Relaxed structures from a DFT study of Cr on Mo's site beside O on S's site in free-standing monolayer 2H-MoS2

They can include metastable forms and reference structures, such as a clean host or a free molecule. Learned potentials proposed many of the starting structures, and made any amorphous part.

A slab (CrMo35OS71, charge -2, net moment 2 μB), relaxed in HSE06:
108
Lattice="18.902 0 0 -9.451 16.3696 0 0 0 19" pbc="T T F"
S -0.008 1.85 7.84
S 3.133 1.827 8.009
S 15.75 1.842 8.009
S -1.59 4.562 8.003
S 1.58 4.557 8.003
S 4.723 4.552 8.043
S 14.17 4.558 8.046
S -3.153 7.284 8.048
S -0.001 7.296 8.03
S 3.15 7.282 8.047
S -6.296 12.721 8.04
S 6.309 12.737 8.041
S 9.452 12.707 8.045
S -4.718 15.448 8.025
S -7.914 15.46 8.045
S 4.722 15.455 8.02
S 6.292 1.818 8.05
S 9.448 1.82 8.061
S 12.602 1.82 8.053
S 7.872 4.546 8.064
S 11.024 4.548 8.066
S 6.298 7.276 8.063
S 9.449 7.275 8.071
S 12.6 7.278 8.065
S -4.722 10.003 8.059
S -1.575 10.01 8.052
S 1.576 10.011 8.051
S 4.725 10.007 8.058
S 7.87 9.999 8.066
S 11.031 9.997 8.067
S -3.147 12.729 8.054
S 0.001 12.733 8.053
S 3.153 12.733 8.055
S -1.573 15.458 8.052
S 1.573 15.459 8.052
S 7.967 15.508 8.075
Cr 0.072 0.193 9.488
Mo -1.535 2.726 9.501
Mo 1.501 2.719 9.498
Mo 3.159 0 9.551
Mo 15.729 0.026 9.553
Mo 4.697 2.73 9.579
Mo 7.865 2.725 9.604
Mo 11.029 2.726 9.606
Mo 14.193 2.737 9.583
Mo -3.142 5.459 9.583
Mo -0.002 5.459 9.553
Mo 3.138 5.453 9.581
Mo 6.29 5.454 9.604
Mo 9.448 5.454 9.614
Mo 12.604 5.457 9.607
Mo -4.719 8.185 9.607
Mo -1.573 8.187 9.592
Mo 1.572 8.187 9.591
Mo 4.718 8.185 9.604
Mo 7.869 8.182 9.613
Mo 11.028 8.182 9.615
Mo -6.289 10.916 9.607
Mo -3.147 10.912 9.603
Mo 0.001 10.915 9.6
Mo 3.149 10.915 9.601
Mo 6.293 10.923 9.604
Mo 9.45 10.906 9.608
Mo -4.729 13.643 9.591
Mo -1.574 13.641 9.6
Mo 1.575 13.643 9.6
Mo 7.897 13.613 9.584
Mo 11.018 13.595 9.583
Mo 4.736 13.651 9.59
Mo -3.159 16.362 9.591
Mo -0.001 16.368 9.602
Mo 3.158 16.361 9.591
O -0.008 1.858 10.54
S -7.959 15.535 11.039
S 8.01 15.576 11.011
S 3.062 1.818 11.086
S 6.266 1.815 11.135
S 9.447 1.816 11.149
S 12.625 1.815 11.136
S 15.824 1.829 11.092
S -1.546 4.504 11.098
S 1.537 4.498 11.097
S 4.698 4.536 11.135
S 14.197 4.544 11.138
S -3.136 7.265 11.143
S 0 7.258 11.126
S 3.135 7.263 11.14
S -1.571 10.001 11.146
S 1.574 10.001 11.145
S -6.304 12.744 11.15
S -3.154 12.737 11.144
S 0.002 12.734 11.148
S 3.16 12.741 11.141
S 9.452 12.734 11.145
S 6.315 12.758 11.147
S -4.752 15.467 11.13
S -1.584 15.461 11.144
S 1.583 15.461 11.144
S 4.755 15.473 11.134
S 7.863 4.54 11.153
S 11.031 4.542 11.155
S 6.288 7.271 11.154
S 9.448 7.274 11.16
S 12.609 7.273 11.157
S -4.718 10.005 11.155
S 4.721 10.009 11.151
S 7.866 10.008 11.154
S 11.032 10.006 11.155

A slab (CrMo35OS71), relaxed in HSE06:
108
Lattice="18.902 0 0 -9.451 16.3696 0 0 0 19" pbc="T T F"
S 0.001 1.753 7.866
S 3.14 1.833 7.981
S 6.295 1.827 8.024
S 9.451 1.826 8.034
S 12.607 1.827 8.022
S 15.762 1.833 7.979
S -1.578 4.522 7.985
S 1.579 4.522 7.986
S 4.729 4.551 8.018
S 7.876 4.552 8.037
S 11.025 4.552 8.036
S 14.173 4.551 8.016
S -3.152 7.269 8.022
S 0 7.274 8.007
S 3.152 7.269 8.023
S 6.303 7.28 8.035
S 9.451 7.281 8.04
S 12.599 7.28 8.035
S -4.732 10.009 8.033
S -1.578 10.005 8.027
S 1.578 10.005 8.026
S 4.732 10.008 8.032
S 7.878 10.01 8.034
S 11.024 10.01 8.034
S -6.314 12.748 8.021
S -3.155 12.736 8.027
S 0 12.736 8.029
S 3.154 12.736 8.026
S 6.314 12.748 8.02
S 9.451 12.739 8.009
S -7.947 15.505 8.023
S -4.734 15.465 8.006
S -1.578 15.467 8.029
S 1.578 15.467 8.028
S 4.734 15.464 8.004
S 7.948 15.505 8.022
Mo 3.12 0.017 9.531
Mo 15.782 0.017 9.529
Cr 0 0.093 9.466
Mo -1.497 2.667 9.483
Mo 1.497 2.667 9.484
Mo 0 5.431 9.532
Mo 6.284 0.008 9.567
Mo 9.451 0.006 9.577
Mo 12.618 0.008 9.565
Mo 4.702 2.733 9.559
Mo 7.869 2.731 9.58
Mo 11.033 2.732 9.579
Mo 14.2 2.733 9.557
Mo 3.14 5.433 9.557
Mo 15.762 5.433 9.556
Mo 6.295 5.457 9.58
Mo 9.451 5.46 9.587
Mo 12.607 5.457 9.579
Mo -4.723 8.183 9.578
Mo -1.573 8.175 9.565
Mo 1.573 8.175 9.565
Mo 4.723 8.183 9.578
Mo 7.875 8.192 9.586
Mo 11.027 8.192 9.586
Mo -6.309 10.93 9.577
Mo -3.154 10.917 9.575
Mo 0 10.913 9.573
Mo 3.154 10.917 9.574
Mo 6.309 10.93 9.576
Mo 9.451 10.93 9.577
Mo -1.579 13.647 9.574
Mo 1.579 13.647 9.573
Mo -4.739 13.656 9.565
Mo 4.739 13.656 9.563
Mo 7.9 13.678 9.553
Mo 11.002 13.677 9.554
O 0 1.763 10.512
S -7.986 15.575 11.017
S 7.985 15.575 11.016
S 3.072 1.821 11.08
S 6.273 1.823 11.116
S 9.451 1.822 11.126
S 12.63 1.823 11.114
S 15.83 1.821 11.078
S -1.538 4.469 11.072
S 1.538 4.47 11.072
S 4.705 4.539 11.116
S 7.869 4.548 11.13
S 11.033 4.548 11.13
S 14.197 4.538 11.114
S 0 7.242 11.099
S -3.138 7.252 11.112
S 3.138 7.253 11.112
S 6.294 7.277 11.129
S 9.451 7.282 11.134
S 12.608 7.277 11.129
S -4.729 10.011 11.123
S -1.575 9.996 11.116
S 1.576 9.996 11.116
S 4.729 10.011 11.122
S 7.877 10.02 11.128
S 11.025 10.02 11.128
S -3.162 12.742 11.117
S 0 12.736 11.119
S 3.162 12.743 11.116
S -6.324 12.77 11.112
S 6.324 12.77 11.111
S 9.451 12.768 11.116
S -4.766 15.48 11.102
S -1.587 15.469 11.118
S 1.588 15.469 11.117
S 4.766 15.481 11.099

A slab (CrMo35OS71, charge -1, net moment 1 μB), relaxed in HSE06:
108
Lattice="18.902 0 0 -9.451 16.3696 0 0 0 19" pbc="T T F"
S 0 1.866 7.845
S 3.132 1.825 8
S 6.289 1.817 8.043
S 12.613 1.817 8.043
S 15.77 1.825 8
S 4.726 4.548 8.035
S 14.176 4.548 8.035
S -1.586 4.567 7.992
S 1.586 4.567 7.992
S -3.154 7.28 8.039
S 0 7.297 8.02
S 3.154 7.28 8.039
S -1.577 10.011 8.045
S 1.577 10.011 8.044
S -6.312 12.722 8.035
S -3.157 12.731 8.048
S 0 12.735 8.047
S 3.157 12.731 8.048
S 6.312 12.723 8.035
S 9.451 12.685 8.037
S -4.743 15.451 8.024
S -1.581 15.46 8.047
S 1.581 15.46 8.047
S 4.743 15.451 8.024
S 9.451 1.816 8.053
S 7.875 4.54 8.057
S 11.027 4.54 8.057
S 6.3 7.268 8.056
S 9.451 7.264 8.063
S 12.602 7.268 8.057
S -4.727 10.001 8.052
S 4.727 10.001 8.052
S 7.871 9.985 8.059
S 11.031 9.985 8.059
S -7.967 15.474 8.053
S 7.967 15.474 8.053
Mo 3.12 0.002 9.547
Mo 15.782 0.002 9.547
Cr 0 0.223 9.481
Mo -1.5 2.727 9.491
Mo 1.5 2.727 9.491
Mo 0 5.461 9.545
Mo 4.695 2.728 9.574
Mo 7.866 2.719 9.598
Mo 11.036 2.719 9.598
Mo 14.207 2.728 9.574
Mo 6.292 5.446 9.598
Mo 9.451 5.444 9.607
Mo 12.61 5.446 9.598
Mo -3.143 5.45 9.574
Mo 3.144 5.45 9.574
Mo -4.721 8.18 9.599
Mo -1.573 8.185 9.583
Mo 1.573 8.185 9.583
Mo 4.721 8.18 9.598
Mo 7.872 8.171 9.608
Mo 11.03 8.171 9.608
Mo -6.297 10.912 9.6
Mo -3.153 10.912 9.596
Mo 0 10.916 9.593
Mo 3.153 10.912 9.595
Mo 6.297 10.912 9.6
Mo 9.451 10.889 9.603
Mo -4.744 13.644 9.585
Mo -1.579 13.642 9.593
Mo 1.579 13.642 9.593
Mo 4.744 13.644 9.585
Mo 7.906 13.595 9.58
Mo 10.996 13.595 9.58
Mo -3.172 16.366 9.584
Mo 0 16.367 9.595
Mo 3.172 16.366 9.584
O 0 1.874 10.543
S -8.004 15.548 11.024
S 8.004 15.548 11.025
S 3.057 1.818 11.084
S 6.264 1.813 11.13
S 9.451 1.812 11.143
S 12.638 1.813 11.13
S 15.845 1.817 11.084
S -1.541 4.505 11.091
S 1.541 4.505 11.09
S 4.7 4.532 11.131
S 7.866 4.533 11.148
S 11.036 4.533 11.148
S 14.202 4.532 11.132
S -3.137 7.261 11.134
S 0 7.259 11.119
S 3.137 7.261 11.134
S 6.289 7.263 11.149
S 12.613 7.263 11.15
S -4.722 10.002 11.147
S -1.574 10 11.138
S 1.574 10 11.137
S 4.722 10.002 11.147
S -6.317 12.744 11.143
S -3.163 12.739 11.136
S 0 12.735 11.14
S 3.163 12.739 11.136
S 6.317 12.744 11.143
S 9.451 12.712 11.145
S -4.775 15.47 11.119
S -1.59 15.463 11.136
S 1.59 15.462 11.136
S 4.775 15.47 11.119
S 9.451 7.263 11.155
S 7.868 9.993 11.151
S 11.034 9.993 11.151

A slab (CrMo35OS71, charge +1, net moment 1 μB), relaxed in rev-vdW-DF2:
108
Lattice="19.0201 0 0 -9.5101 16.4719 0 0 0 19" pbc="T T F"
S -0.001 1.763 7.845
S 3.166 1.841 7.966
S 6.338 1.834 8.008
S 9.511 1.834 8.016
S 12.683 1.834 8.009
S 15.854 1.841 7.969
S -1.589 4.551 7.973
S 1.588 4.551 7.972
S 4.761 4.578 8.002
S 7.927 4.578 8.018
S 11.094 4.578 8.018
S 14.259 4.578 8.004
S -3.173 7.314 8.008
S 0 7.32 7.991
S 3.172 7.314 8.007
S 6.343 7.323 8.017
S 9.51 7.324 8.023
S 12.677 7.323 8.018
S -4.761 10.068 8.016
S -1.587 10.065 8.009
S 1.587 10.066 8.009
S 4.761 10.068 8.016
S 7.927 10.069 8.018
S 11.093 10.068 8.018
S -6.351 12.823 8.008
S -3.172 12.811 8.009
S 0 12.813 8.01
S 3.173 12.812 8.01
S 6.35 12.823 8.008
S 9.51 12.814 8.001
S -7.994 15.595 8.016
S -4.76 15.556 7.99
S -1.586 15.559 8.01
S 1.587 15.56 8.011
S 4.761 15.556 7.992
S 7.993 15.595 8.017
Mo 3.147 0.013 9.535
Mo 15.874 0.013 9.538
Cr 0 0.095 9.48
Mo -1.512 2.683 9.489
Mo 1.512 2.683 9.488
Mo 0 5.466 9.536
Mo 6.328 0.002 9.569
Mo 9.51 0.003 9.578
Mo 12.693 0.002 9.571
Mo 4.735 2.746 9.561
Mo 7.919 2.746 9.581
Mo 11.101 2.746 9.582
Mo 14.285 2.746 9.564
Mo 3.159 5.468 9.559
Mo 6.336 5.489 9.58
Mo 9.51 5.492 9.588
Mo 12.684 5.489 9.582
Mo 15.861 5.468 9.561
Mo -4.753 8.233 9.581
Mo -1.583 8.225 9.568
Mo 1.583 8.225 9.568
Mo 4.753 8.233 9.58
Mo 7.924 8.239 9.588
Mo 11.096 8.239 9.588
Mo -6.347 10.992 9.581
Mo -3.172 10.981 9.577
Mo 0 10.979 9.575
Mo 3.172 10.981 9.577
Mo 6.347 10.992 9.581
Mo 9.51 10.994 9.582
Mo -4.765 13.737 9.569
Mo -1.588 13.728 9.576
Mo 1.588 13.728 9.576
Mo 4.765 13.737 9.57
Mo -7.942 13.754 9.563
Mo 7.941 13.754 9.564
O 0 1.763 10.518
S -8.027 15.662 11.041
S 8.028 15.662 11.041
S 3.099 1.831 11.099
S 6.317 1.83 11.136
S 9.51 1.83 11.147
S 12.703 1.83 11.137
S 15.921 1.831 11.102
S -1.549 4.499 11.092
S 1.55 4.498 11.091
S 4.738 4.566 11.135
S 14.282 4.566 11.137
S -3.159 7.299 11.134
S 0 7.289 11.122
S 3.159 7.298 11.133
S -4.757 10.07 11.145
S -1.584 10.057 11.139
S 1.584 10.057 11.139
S 4.757 10.069 11.145
S -6.356 12.842 11.136
S -3.178 12.817 11.139
S 0 12.812 11.141
S 3.178 12.817 11.14
S 6.356 12.841 11.137
S 9.51 12.839 11.141
S -4.788 15.572 11.124
S -1.594 15.561 11.14
S 1.594 15.56 11.14
S 4.788 15.572 11.126
S 7.919 4.573 11.151
S 11.1 4.573 11.152
S 6.335 7.319 11.151
S 9.51 7.324 11.155
S 12.685 7.32 11.152
S 7.926 10.076 11.151
S 11.094 10.077 11.152

A slab (CrMo35OS71), relaxed in rev-vdW-DF2:
108
Lattice="19.0201 0 0 -9.5101 16.4719 0 0 0 19" pbc="T T F"
S 0 1.761 7.846
S 3.164 1.841 7.963
S 6.335 1.834 8.005
S 9.51 1.833 8.014
S 12.685 1.834 8.002
S 15.857 1.842 7.96
S -1.588 4.548 7.966
S 1.589 4.548 7.968
S 4.759 4.576 7.999
S 7.925 4.577 8.016
S 11.094 4.577 8.015
S 14.261 4.577 7.997
S -3.172 7.311 8.003
S 0 7.316 7.988
S 3.172 7.311 8.004
S 6.342 7.321 8.016
S 9.51 7.323 8.02
S 12.678 7.322 8.015
S -4.761 10.068 8.013
S -1.588 10.064 8.007
S 1.587 10.063 8.007
S 4.761 10.067 8.013
S 7.927 10.068 8.014
S 11.093 10.069 8.014
S -6.353 12.824 8.002
S -3.175 12.812 8.008
S 0 12.812 8.008
S 3.174 12.812 8.006
S 6.354 12.824 8
S 9.51 12.814 7.993
S -7.995 15.595 8.006
S -4.764 15.557 7.987
S -1.588 15.56 8.009
S 1.587 15.56 8.007
S 4.764 15.557 7.984
S 7.996 15.596 8.005
Mo 3.143 0.015 9.532
Mo 15.877 0.015 9.529
Cr 0 0.091 9.472
Mo -1.51 2.682 9.485
Mo 1.51 2.682 9.487
Mo 0 5.462 9.533
Mo 6.324 0.003 9.568
Mo 9.51 0.002 9.577
Mo 12.696 0.003 9.565
Mo 4.733 2.746 9.561
Mo 7.918 2.745 9.58
Mo 11.102 2.745 9.579
Mo 14.287 2.746 9.558
Mo 3.159 5.465 9.559
Mo 6.335 5.488 9.58
Mo 9.51 5.491 9.586
Mo 12.685 5.488 9.578
Mo 15.861 5.465 9.557
Mo -4.752 8.231 9.578
Mo -1.583 8.223 9.566
Mo 1.583 8.222 9.566
Mo 4.752 8.231 9.578
Mo 7.924 8.239 9.586
Mo 11.096 8.239 9.585
Mo -6.347 10.994 9.578
Mo -3.173 10.981 9.576
Mo 0 10.978 9.573
Mo 3.173 10.981 9.575
Mo 6.347 10.994 9.577
Mo 9.51 10.993 9.578
Mo -4.768 13.737 9.566
Mo -1.589 13.729 9.574
Mo 1.589 13.729 9.573
Mo 4.768 13.737 9.564
Mo 7.946 13.756 9.557
Mo 11.074 13.756 9.558
O -0.001 1.763 10.532
S -8.034 15.665 11.041
S 8.033 15.665 11.039
S 3.095 1.83 11.101
S 6.314 1.83 11.137
S 9.511 1.829 11.145
S 12.707 1.83 11.135
S 15.925 1.83 11.099
S -1.549 4.494 11.094
S 1.548 4.494 11.095
S 4.736 4.564 11.137
S 11.102 4.572 11.149
S 14.284 4.564 11.135
S -3.158 7.295 11.133
S 0 7.284 11.121
S 3.158 7.295 11.134
S 6.334 7.319 11.15
S 12.686 7.319 11.149
S -4.758 10.069 11.143
S -1.585 10.055 11.137
S 1.585 10.055 11.137
S 4.758 10.07 11.143
S 7.926 10.078 11.149
S 11.094 10.078 11.149
S -6.361 12.845 11.135
S -3.181 12.818 11.138
S 0 12.812 11.139
S 3.182 12.819 11.136
S 6.361 12.845 11.134
S 9.509 12.841 11.138
S -4.795 15.573 11.124
S -1.596 15.561 11.139
S 1.597 15.561 11.137
S 4.795 15.573 11.121
S 7.919 4.573 11.15
S 9.51 7.323 11.154

A slab (CrMo35OS71, charge -1, net moment 1 μB), relaxed in rev-vdW-DF2:
108
Lattice="19.0201 0 0 -9.5101 16.4719 0 0 0 19" pbc="T T F"
S 0 1.829 7.839
S 3.154 1.844 7.973
S 6.328 1.833 8.015
S 9.51 1.832 8.023
S 12.692 1.833 8.013
S 15.867 1.844 7.971
S -1.592 4.581 7.97
S 1.592 4.581 7.972
S 4.754 4.579 8.009
S 7.923 4.573 8.026
S 11.096 4.574 8.025
S 14.266 4.58 8.007
S -3.171 7.324 8.011
S 0 7.335 7.995
S 3.171 7.323 8.011
S 6.338 7.319 8.025
S 9.51 7.318 8.03
S 12.682 7.32 8.025
S -4.756 10.068 8.021
S -1.587 10.073 8.015
S 1.586 10.073 8.015
S 4.756 10.067 8.02
S 7.921 10.058 8.026
S 11.1 10.058 8.026
S -6.349 12.813 8.004
S -3.176 12.816 8.018
S 0 12.818 8.016
S 3.176 12.815 8.016
S 6.349 12.812 8.002
S 9.511 12.782 8.004
S -8.024 15.583 8.033
S -4.779 15.557 7.998
S -1.593 15.562 8.018
S 1.591 15.562 8.016
S 4.779 15.557 7.995
S 8.026 15.583 8.032
Mo 3.131 0.016 9.54
Mo 15.89 0.016 9.537
Cr 0 0.202 9.476
Mo -1.51 2.725 9.491
Mo 1.51 2.725 9.492
Mo 0 5.487 9.541
Mo 6.316 0.001 9.576
Mo 9.51 0.002 9.585
Mo 12.704 0.001 9.573
Mo 4.726 2.749 9.569
Mo 7.916 2.742 9.588
Mo 11.104 2.741 9.587
Mo 14.294 2.749 9.566
Mo -3.16 5.483 9.567
Mo 3.16 5.483 9.568
Mo 6.332 5.486 9.588
Mo 9.51 5.486 9.595
Mo 12.688 5.486 9.587
Mo -4.749 8.234 9.587
Mo -1.582 8.235 9.575
Mo 1.582 8.235 9.575
Mo 4.749 8.234 9.587
Mo 7.921 8.231 9.594
Mo 11.099 8.231 9.594
Mo -6.336 10.99 9.588
Mo -3.171 10.984 9.585
Mo 0 10.986 9.582
Mo 3.171 10.984 9.583
Mo 6.336 10.99 9.587
Mo 9.51 10.971 9.589
Mo -4.773 13.734 9.576
Mo -1.589 13.731 9.583
Mo 1.589 13.731 9.581
Mo 4.774 13.734 9.573
Mo 7.948 13.696 9.569
Mo 11.072 13.695 9.57
O -0.001 1.841 10.553
S -8.063 15.655 11.03
S 8.063 15.655 11.029
S 3.082 1.834 11.104
S 6.307 1.829 11.143
S 12.714 1.829 11.141
S 15.937 1.834 11.102
S -1.551 4.524 11.105
S 1.55 4.524 11.106
S 4.731 4.567 11.145
S 14.289 4.566 11.143
S -3.156 7.307 11.145
S 0 7.302 11.131
S 3.156 7.308 11.145
S -1.584 10.065 11.147
S 1.584 10.065 11.147
S -3.182 12.822 11.145
S 0.001 12.818 11.148
S 3.182 12.823 11.143
S -4.81 15.574 11.129
S -1.601 15.563 11.145
S 1.602 15.563 11.144
S 4.81 15.574 11.126
S 9.511 1.828 11.153
S 7.917 4.569 11.157
S 11.104 4.568 11.157
S 6.33 7.316 11.157
S 9.51 7.318 11.161
S 12.69 7.315 11.157
S -4.752 10.069 11.155
S 4.752 10.07 11.153
S 7.918 10.066 11.157
S 11.101 10.066 11.157
S -6.354 12.832 11.154
S 6.354 12.832 11.152
S 9.509 12.806 11.153

A slab (CrMo35OS71, charge -2, net moment 2 μB), relaxed in rev-vdW-DF2:
108
Lattice="19.0201 0 0 -9.5101 16.4719 0 0 0 19" pbc="T T F"
S 0 1.843 7.826
S 3.161 1.842 7.98
S 6.333 1.829 8.027
S 9.51 1.83 8.036
S 12.686 1.829 8.026
S 15.859 1.842 7.979
S -1.592 4.579 7.98
S 1.592 4.579 7.981
S 4.756 4.581 8.02
S 7.923 4.575 8.04
S 11.096 4.575 8.04
S 14.264 4.581 8.019
S -3.171 7.325 8.023
S 0 7.339 8.006
S 3.17 7.325 8.023
S 6.339 7.323 8.039
S 9.51 7.321 8.046
S 12.681 7.323 8.039
S -4.756 10.069 8.034
S -1.587 10.073 8.027
S 1.586 10.073 8.027
S 4.755 10.069 8.034
S 7.922 10.062 8.039
S 11.098 10.061 8.039
S -6.346 12.812 8.014
S -3.172 12.811 8.03
S 0 12.814 8.029
S 3.171 12.811 8.029
S 6.345 12.811 8.013
S 9.51 12.79 8.017
S -4.759 15.548 7.999
S 4.758 15.548 7.998
S -8.005 15.585 8.039
S -1.587 15.556 8.028
S 1.585 15.556 8.027
S 8.004 15.584 8.038
Mo 3.168 0.013 9.544
Mo 15.851 0.012 9.543
Cr -0.002 0.196 9.474
Mo -1.52 2.721 9.495
Mo 1.52 2.721 9.496
Mo 0 5.49 9.548
Mo 4.728 2.747 9.576
Mo 7.917 2.741 9.6
Mo 11.103 2.741 9.599
Mo 14.291 2.747 9.575
Mo -3.157 5.484 9.576
Mo 3.156 5.484 9.577
Mo 6.331 5.49 9.6
Mo 9.51 5.487 9.608
Mo 12.688 5.49 9.599
Mo -4.75 8.236 9.6
Mo -1.582 8.237 9.586
Mo 1.582 8.237 9.586
Mo 4.749 8.236 9.6
Mo 7.921 8.235 9.609
Mo 11.099 8.235 9.609
Mo -6.336 10.991 9.6
Mo -3.169 10.984 9.597
Mo 0 10.982 9.595
Mo 3.169 10.984 9.597
Mo 6.335 10.991 9.6
Mo 9.51 10.977 9.602
Mo -4.766 13.732 9.585
Mo -1.587 13.728 9.595
Mo 1.586 13.728 9.594
Mo 4.766 13.732 9.584
Mo 7.94 13.698 9.577
Mo 11.08 13.699 9.577
Mo -3.185 16.462 9.585
Mo 0 16.469 9.597
Mo 3.184 16.462 9.584
O 0 1.852 10.557
S -8.05 15.662 11.03
S 8.048 15.661 11.03
S 3.087 1.831 11.107
S 6.309 1.824 11.15
S 12.711 1.824 11.149
S 15.933 1.83 11.106
S -1.55 4.52 11.109
S 1.549 4.52 11.109
S 14.29 4.566 11.15
S 0 7.302 11.14
S -4.795 15.568 11.144
S 4.794 15.568 11.142
S 9.51 1.826 11.163
S 4.729 4.566 11.151
S 7.915 4.569 11.168
S 11.105 4.569 11.168
S -3.155 7.306 11.154
S 3.155 7.307 11.155
S 6.33 7.318 11.169
S 9.51 7.32 11.174
S 12.69 7.317 11.169
S -4.752 10.071 11.166
S -1.583 10.063 11.16
S 1.583 10.063 11.159
S 4.751 10.071 11.166
S 7.92 10.071 11.17
S 11.1 10.071 11.17
S -6.353 12.834 11.163
S -3.179 12.819 11.157
S 0 12.814 11.161
S 3.179 12.82 11.156
S 6.352 12.834 11.162
S 9.51 12.819 11.159
S -1.597 15.558 11.158
S 1.596 15.558 11.158
